Relaxed surfaces of Rb2Li2ZrSe4 (C222)

Miller indices refer to the conventional cell with roughly a = 6.3 Å, b = 14.1 Å, c = 6.3 Å. A slab's termination, or an adsorbate's site, needn't be the most stable one. Unless it was free, the lattice is the bulk crystal's, which may come from another functional.

A (010) slab (6 Li, 6 Rb, 12 Se and 3 Zr atoms), relaxed in r2SCAN+rVV10 with the first 11 atoms held:
27
Lattice="6.1989 0 0 0 6.215 0 0 0 36.4033" pbc="T T F"
Rb 4.555 1.554 14.784
Rb 1.643 4.661 14.784
Se 1.47 1.63 16.794
Se 4.728 4.585 16.794
Li 0 0 18.202
Zr 0 3.108 18.202
Li 3.099 3.108 18.202
Se 4.728 1.63 19.609
Se 1.47 4.585 19.609
Rb 1.643 1.554 21.619
Rb 4.555 4.661 21.619
Rb 1.774 1.766 8.533
Se 1.471 4.748 9.945
Se 4.752 1.461 9.95
Li 6.121 3.102 11.372
Li 3.112 6.119 11.358
Zr 6.18 6.178 11.36
Se 1.483 1.469 12.708
Se 4.733 4.729 12.828
Se 1.466 4.729 23.575
Se 4.716 1.469 23.695
Li 0.078 3.102 25.031
Li 3.087 6.119 25.045
Zr 0.019 6.178 25.043
Se 1.446 1.461 26.453
Se 4.728 4.748 26.458
Rb 4.424 1.766 27.87

A (010) slab with H added as an adsorbate (1 H, 4 Li, 4 Rb, 8 Se and 2 Zr atoms, net moment 1 μB), relaxed in r2SCAN+rVV10 with the first 10 atoms held:
19
Lattice="6.1989 0 0 0 6.215 0 0 0 29.5688" pbc="T T F"
Rb 1.767 1.756 7.283
Se 4.744 1.451 8.7
Se 1.462 4.738 8.693
Li 6.108 3.098 10.119
Li 3.11 6.097 10.106
Zr 6.178 6.174 10.11
Se 1.488 1.469 11.443
Se 4.737 4.729 11.592
Rb 4.556 1.563 13.522
Rb 1.643 4.671 13.547
Se 1.347 1.616 15.47
Se 4.708 4.482 15.677
Li 3.215 2.62 16.766
Li 6.032 0.094 16.866
Zr 0.127 3.167 17.141
H 1.968 3.596 17.79
Se 4.796 1.678 18.469
Se 0.912 5.042 18.77
Rb 3.96 4.846 19.743

A (010) slab with H added as an adsorbate (1 H, 4 Li, 4 Rb, 8 Se and 2 Zr atoms, net moment 1 μB), relaxed in r2SCAN+rVV10 with the first 10 atoms held:
19
Lattice="6.1989 0 0 0 6.215 0 0 0 29.5688" pbc="T T F"
Rb 1.767 1.756 7.283
Se 4.744 1.451 8.7
Se 1.462 4.738 8.693
Li 6.108 3.098 10.119
Li 3.11 6.097 10.106
Zr 6.178 6.174 10.11
Se 1.488 1.469 11.443
Se 4.737 4.729 11.592
Rb 4.556 1.563 13.522
Rb 1.643 4.671 13.547
Se 1.441 1.626 15.476
Se 4.745 4.532 15.602
Li 6.147 0.024 16.807
Li 3.128 3.006 16.827
Zr 0.065 3.07 17.027
Se 1.649 4.825 18.076
Se 4.609 1.562 18.246
H 0.481 3.218 18.944
Rb 4.512 4.831 19.733

A (010) slab with H added as an adsorbate (1 H, 4 Li, 4 Rb, 8 Se and 2 Zr atoms, net moment 1 μB), relaxed in r2SCAN+rVV10 with the first 10 atoms held:
19
Lattice="6.1989 0 0 0 6.215 0 0 0 29.5688" pbc="T T F"
Rb 1.767 1.756 7.283
Se 4.744 1.451 8.7
Se 1.462 4.738 8.693
Li 6.108 3.098 10.119
Li 3.11 6.097 10.106
Zr 6.178 6.174 10.11
Se 1.488 1.469 11.443
Se 4.737 4.729 11.592
Rb 4.556 1.563 13.522
Rb 1.643 4.671 13.547
Se 1.582 1.504 15.572
Se 4.633 4.647 15.555
H 2.378 0.484 16.398
Zr 6.181 3.123 16.905
Li 6.039 0.03 16.979
Li 3.067 3.213 16.987
Se 4.613 1.69 18.299
Se 1.389 4.689 18.295
Rb 4.378 4.906 19.777

A (010) slab with H added as an adsorbate (1 H, 4 Li, 4 Rb, 8 Se and 2 Zr atoms, net moment 1 μB), relaxed in r2SCAN+rVV10 with the first 10 atoms held:
19
Lattice="6.1989 0 0 0 6.215 0 0 0 29.5688" pbc="T T F"
Rb 1.767 1.756 7.283
Se 4.744 1.451 8.7
Se 1.462 4.738 8.693
Li 6.108 3.098 10.119
Li 3.11 6.097 10.106
Zr 6.178 6.174 10.11
Se 1.488 1.469 11.443
Se 4.737 4.729 11.592
Rb 4.556 1.563 13.522
Rb 1.643 4.671 13.547
Se 1.471 1.576 15.494
Se 4.655 4.59 15.65
Zr 0.06 3.121 16.904
Li 0 0.052 16.995
Li 3.148 2.877 17.029
Se 1.51 4.609 18.406
Se 4.886 1.735 18.522
Rb 4.486 4.913 19.95
H 1.247 4.415 20.021

A (010) slab (4 Li, 4 Rb, 8 Se and 2 Zr atoms), relaxed in r2SCAN+rVV10 with the first 10 atoms held:
18
Lattice="6.1989 0 0 0 6.215 0 0 0 29.5688" pbc="T T F"
Rb 1.767 1.756 7.283
Se 4.744 1.451 8.7
Se 1.462 4.738 8.693
Li 6.108 3.098 10.119
Li 3.11 6.097 10.106
Zr 6.178 6.174 10.11
Se 1.488 1.469 11.443
Se 4.737 4.729 11.592
Rb 4.556 1.563 13.522
Rb 1.643 4.671 13.547
Se 1.44 1.635 15.479
Se 4.683 4.586 15.626
Li 0.066 0 16.943
Li 3.064 3.008 16.974
Zr 6.194 3.077 16.958
Se 4.712 1.641 18.375
Se 1.421 4.572 18.374
Rb 4.409 4.872 19.787

A (110) slab (12 Li, 12 Rb, 24 Se and 6 Zr atoms), relaxed in r2SCAN+rVV10:
54
Lattice="7.5077 0 0 0 12.3977 0 0 0 32.873" pbc="T T F"
Li 3.167 0.205 7.957
Rb 6.456 7.767 8.207
Se 4.729 4.78 8.8
Se 4.752 10.907 8.848
Se 2.184 1.433 9.863
Se 1.907 7.797 9.965
Zr 3.784 6.221 10.608
Li 4.062 3.123 10.655
Zr 4.045 0.001 10.786
Li 3.822 9.305 10.773
Rb 0.056 4.448 10.851
Rb 0.147 10.799 11.046
Se 5.652 7.669 11.525
Se 5.86 1.466 11.682
Se 3.145 4.712 12.543
Se 3.25 10.967 12.696
Li 5.065 6.157 13.519
Rb 1.403 7.791 13.547
Rb 1.496 1.647 13.621
Li 5.173 0.003 13.683
Se 7.05 4.684 14.466
Se 7.147 10.927 14.562
Se 4.518 7.671 15.625
Se 4.542 1.427 15.751
Li 6.427 3.078 16.437
Rb 2.661 4.538 16.398
Zr 6.398 6.183 16.373
Li 6.435 9.277 16.436
Rb 2.694 10.737 16.475
Zr 6.465 12.382 16.5
Se 0.813 7.626 17.122
Se 0.836 1.472 17.248
Se 5.715 4.728 18.311
Se 5.813 10.882 18.407
Li 0.182 6.202 19.19
Rb 3.951 1.592 19.326
Rb 3.859 7.846 19.252
Li 0.29 12.356 19.354
Se 2.105 4.768 20.177
Se 2.21 10.91 20.33
Se 7.002 7.665 21.191
Se 7.21 1.47 21.348
Rb 5.208 4.6 21.827
Rb 5.298 10.647 22.022
Li 1.533 3.107 22.1
Zr 1.309 6.2 22.087
Li 1.292 9.322 22.218
Zr 1.57 0.023 22.265
Se 3.447 1.598 22.908
Se 3.17 7.632 23.01
Se 0.602 4.708 24.025
Se 0.626 10.979 24.073
Rb 6.406 1.568 24.666
Li 2.188 6.404 24.916

A (021) slab (12 Li, 12 Rb, 24 Se and 6 Zr atoms), relaxed in r2SCAN+rVV10 with the first 24 atoms held:
54
Lattice="9.7361 0 0 -3.9674 11.7799 0 0 0 29.6746" pbc="T T F"
Se 5.321 0.233 12.281
Se 3.337 6.123 12.281
Li 2.824 0.951 12.542
Li 0.84 6.841 12.542
Se -0.713 4.758 12.803
Se -2.697 10.648 12.803
Rb 5.654 3.544 13.759
Rb 3.67 9.434 13.759
Se 2.303 2.335 14.694
Se 0.32 8.225 14.694
Zr 0.851 0.287 14.837
Li -0.141 3.232 14.837
Zr -1.133 6.177 14.837
Li -2.125 9.121 14.837
Se 8.191 1.039 14.981
Se 6.207 6.929 14.981
Rb 2.808 5.864 15.916
Rb 0.824 11.754 15.916
Se -0.609 4.793 16.872
Se -2.593 10.683 16.872
Li 6.63 5.512 17.133
Li 4.646 11.402 17.133
Se 5.076 3.429 17.394
Se 3.093 9.319 17.394
Li 3.038 10.174 8.019
Se 3.164 5.939 8.259
Se 1.163 11.647 8.271
Rb 0.067 4.655 9.312
Rb -1.94 10.545 9.398
Zr 4.846 1.541 10.137
Se 4.215 9.593 10.084
Se 6.269 3.609 10.161
Li 3.79 4.468 10.246
Zr 2.808 7.43 10.167
Se 2.401 2.192 10.331
Se 0.344 8.058 10.353
Li 1.613 10.307 10.472
Rb 6.65 7.031 11.401
Rb 8.651 1.276 11.479
Rb 1.812 2.227 18.201
Rb -0.113 8.061 18.262
Li 5.927 1.927 19.202
Se 8.279 0.888 19.328
Se 6.213 6.754 19.34
Li 3.717 7.719 19.429
Zr 4.668 4.755 19.539
Se 2.28 5.539 19.516
Zr 2.717 10.684 19.507
Se 0.293 11.558 19.581
Rb -1.097 4.301 20.341
Rb -3.202 10.081 20.3
Se 5.468 3.259 21.405
Se 3.322 9.273 21.413
Li 4.833 0.96 21.641

A (001) slab (12 Li, 12 Rb, 24 Se and 6 Zr atoms), relaxed in r2SCAN+rVV10 with the first 32 atoms held:
54
Lattice="7.5077 0 0 2.3628 11.3153 0 0 0 34.4966" pbc="T T F"
Se 0.607 2.066 12.52
Se 4.328 3.592 12.52
Se 5.542 7.724 12.52
Se 9.264 9.249 12.52
Rb 3.754 0 12.693
Rb 1.181 5.658 12.693
Li 6.221 2.829 14.149
Li 3.649 8.487 14.149
Rb 2.468 2.829 15.605
Rb 7.403 8.487 15.605
Se 5.552 0.901 15.778
Se 6.891 4.757 15.778
Se 2.979 6.559 15.778
Se 4.319 10.414 15.778
Li 0 0 17.248
Zr 6.221 2.829 17.248
Li 4.935 5.658 17.248
Zr 3.649 8.487 17.248
Se 0.607 2.066 18.719
Se 4.328 3.592 18.719
Se 5.542 7.724 18.719
Se 9.264 9.249 18.719
Rb 3.754 0 18.892
Rb 1.181 5.658 18.892
Li 6.221 2.829 20.348
Li 3.649 8.487 20.348
Rb 2.468 2.829 21.804
Rb 7.403 8.487 21.804
Se 5.552 0.901 21.977
Se 6.891 4.757 21.977
Se 2.979 6.559 21.977
Se 4.319 10.414 21.977
Li 3.649 8.487 8.065
Rb 2.468 2.829 9.526
Se 3.034 6.599 9.494
Se 4.264 10.374 9.494
Se 5.522 0.812 9.675
Se 6.921 4.846 9.675
Rb 7.403 8.487 9.659
Zr 6.221 2.829 10.994
Li 7.456 0.018 11.1
Li 4.987 5.64 11.1
Zr 3.649 8.487 11.054
Zr 6.221 2.829 23.44
Li 4.936 5.684 23.398
Li 2.362 11.289 23.398
Zr 3.649 8.487 23.5
Se 5.579 7.642 24.848
Se 9.227 9.331 24.848
Rb 8.651 5.852 24.92
Rb 6.155 11.121 24.92
Se 0.572 2.097 24.992
Se 4.363 3.561 24.992
Li 6.221 2.829 26.419

A (133) slab (12 Li, 12 Rb, 24 Se and 6 Zr atoms), relaxed in r2SCAN+rVV10 with the first 20 atoms held:
54
Lattice="11.5594 0 0 3.4778 12.6472 0 0 0 28.1388" pbc="T T F"
Zr 7.519 10.881 12.453
Se 4.4 0.706 12.75
Rb 8.286 6.873 12.821
Se 12.042 7.185 12.844
Se 8.694 0.406 12.918
Rb 0.767 0.641 12.985
Se 4.53 6.73 13.1
Li 9.053 2.956 13.353
Li 5.012 9.28 13.353
Zr 2.506 7.678 14.254
Rb 3.274 3.67 14.622
Se 7.029 3.982 14.645
Se 2.866 10.15 14.551
Se 7.159 9.851 14.719
Rb 10.792 10.085 14.786
Se 11.077 3.527 14.901
Li 11.559 6.077 15.154
Li 7.519 12.4 15.154
Zr 9.053 4.475 16.055
Se 9.413 6.947 16.352
Li 8.637 0.138 8.02
Se 10.722 0.291 9.238
Se 6.848 1.119 9.343
Rb 2.61 1.01 9.526
Li 7.523 9.529 9.79
Zr 9.005 1.536 10.636
Se 5.519 10.348 10.966
Se 9.272 4 11.076
Se 9.505 9.938 11.178
Rb 13.277 10.162 11.199
Se 2.147 3.569 11.389
Rb 5.602 3.685 11.49
Li 10.007 12.524 11.573
Li 2.473 5.872 11.719
Li 11.577 4.409 12.232
Rb 9.93 0.409 16.477
Se 2.032 0.678 16.522
Se 2.137 6.606 16.474
Se 6.094 0.2 16.624
Rb 5.686 6.588 16.745
Li 6.581 2.733 16.842
Li 14.046 9.09 17.036
Zr 4.113 1.156 17.913
Se 4.508 3.614 18.102
Se 8.762 3.256 18.198
Rb 8.41 9.815 18.153
Rb 12.422 3.59 18.302
Se 12.132 10.173 18.413
Se 4.492 9.558 18.589
Li 5.178 12.072 18.848
Zr 14.136 10.518 19.795
Rb 7.402 0.714 19.926
Se 11.042 0.261 20.006
Se 7.387 12.536 20.056

A (132) slab (10 Li, 10 Rb, 20 Se and 5 Zr atoms), relaxed in r2SCAN+rVV10 with the first 15 atoms held:
45
Lattice="9.7361 0 0 1.822 11.4149 0 0 0 27.8176" pbc="T T F"
Se 9.255 5.641 11.733
Se 3.367 6.712 12.517
Li 4.928 1.751 12.688
Se 2.431 2.514 12.738
Zr 10.707 7.459 12.688
Rb 3.92 10.303 12.76
Se 6.482 3.553 13.765
Rb 6.766 7.311 13.801
Li 9.715 10.155 13.873
Se 7.271 11.033 14.102
Se 9.298 0.69 14.886
Zr 6.902 1.436 15.058
Rb 9.851 4.281 15.129
Li 2.945 7.144 15.058
Se 10.184 7.907 15.108
Li 1.43 2.488 7.857
Se 2.576 4.32 9.042
Se 1.735 0.389 9.13
Rb 3.039 8.166 9.261
Li 6.203 10.703 9.631
Se 5.503 1.534 10.214
Zr 3.083 2.18 10.298
Se 6.092 8.447 10.371
Rb 5.861 5.109 10.639
Li 8.419 8.119 10.594
Se 10.343 9.604 11.411
Rb 8.803 1.745 11.49
Li 1.943 4.775 11.549
Rb 2.911 1.216 16.175
Li 5.927 4.174 16.187
Se 4.456 8.931 16.249
Se 3.474 4.989 16.427
Se 7.31 6.054 17.274
Li 8.808 1.146 17.499
Se 6.34 1.878 17.455
Zr 4.907 6.783 17.523
Rb 7.741 9.714 17.466
Rb 10.643 6.582 18.415
Se 0.693 2.846 18.661
Li 3.728 9.393 18.746
Se 11.088 10.47 18.965
Rb 4.232 3.537 19.554
Se 3.294 0.028 19.688
Zr 0.989 0.771 19.941
Se 4.068 7.103 19.852

A (241) slab (10 Li, 10 Rb, 20 Se and 5 Zr atoms), relaxed in r2SCAN+rVV10 with the first 17 atoms held:
45
Lattice="9.7361 0 0 3.8263 12.5461 0 0 0 26.4403" pbc="T T F"
Rb 10.452 5.777 11.248
Se 4.133 4.348 11.381
Li 7.611 0.507 11.755
Zr 4.656 6.78 11.755
Se 8.183 3.036 12.024
Rb 1.816 1.509 12.261
Se 5.167 0.001 12.509
Li 12.419 8.913 12.833
Se 12.842 11.454 13.262
Rb 6.505 10.044 13.404
Se 9.922 8.614 13.536
Li 3.665 4.773 13.91
Zr 10.446 11.046 13.91
Se 4.237 7.303 14.179
Rb 7.606 5.775 14.417
Se 10.956 4.267 14.664
Li 4.646 0.633 14.988
Rb 3.69 5.207 8.092
Se 6.889 3.983 8.306
Li 0.825 0.099 9.05
Se 1.267 2.802 8.967
Se 7.975 0.09 9.286
Rb 4.609 1.396 9.299
Zr 8.545 2.538 9.501
Li 5.437 9.244 9.879
Rb 9.478 9.963 10.092
Se 6.428 11.367 10.051
Se 3.103 8.187 10.348
Li 6.618 4.601 10.72
Se 7.014 7.236 11.073
Rb 8.31 1.85 15.309
Se 5.016 3.168 15.354
Se 2.146 0.261 15.908
Zr 2.65 2.753 16.067
Li 9.44 9.12 16.126
Se 10.097 11.595 16.344
Rb 3.614 10.002 16.369
Se 7.015 8.576 17.134
Li 10.453 4.925 17.186
Rb 4.549 5.884 17.427
Se 10.831 7.485 17.664
Se 7.957 4.783 17.879
Li 2.405 0.85 18.311
Zr 8.516 7.099 18.393
Se 2.305 3.318 18.498
